Relaxed crystal structures

Si (P63/mmc), relaxed in r2SCAN+rVV10:
{"group": "P6_3/mmc", "cell": {"a": 3.822, "c": 6.33}, "sites": [["Si", "4f", "1/3", "2/3", 0.0631]]}

Os2Si3 (P-4c2), relaxed in r2SCAN+rVV10:
{"group": "P-4c2", "cell": {"a": 5.611, "c": 8.864}, "sites": [["Os", "2a", 0, 0, 0.25], ["Os", "2d", 0.5, 0.5, 0], ["Os", "4i", 0, 0.5, 0.1282], ["Si", "4e", 0.3308, 0.3308, 0.25], ["Si", "8j", 0.1438, 0.2969, 0.9073]]}

FeSi (P213), relaxed in r2SCAN+rVV10:
{"group": "P2_13", "cell": {"a": 4.434}, "sites": [["Fe", "4a", 0.1106, 0.1106, 0.1106], ["Si", "4a", 0.4052, 0.4052, 0.4052]]}

CrSi2 (P6222), relaxed in r2SCAN+rVV10:
{"group": "P6_222", "cell": {"a": 4.359, "c": 6.307}, "sites": [["Cr", "3c", 0.5, 0, 0], ["Si", "6i", 0.1662, 0.3324, 0]]}

WSi2 (P6222), no spin, relaxed in r2SCAN+rVV10:
{"group": "P6_222", "cell": {"a": 4.571, "c": 6.602}, "sites": [["W", "3c", 0.5, 0, 0], ["Si", "6i", 0.1636, 0.3272, 0]]}
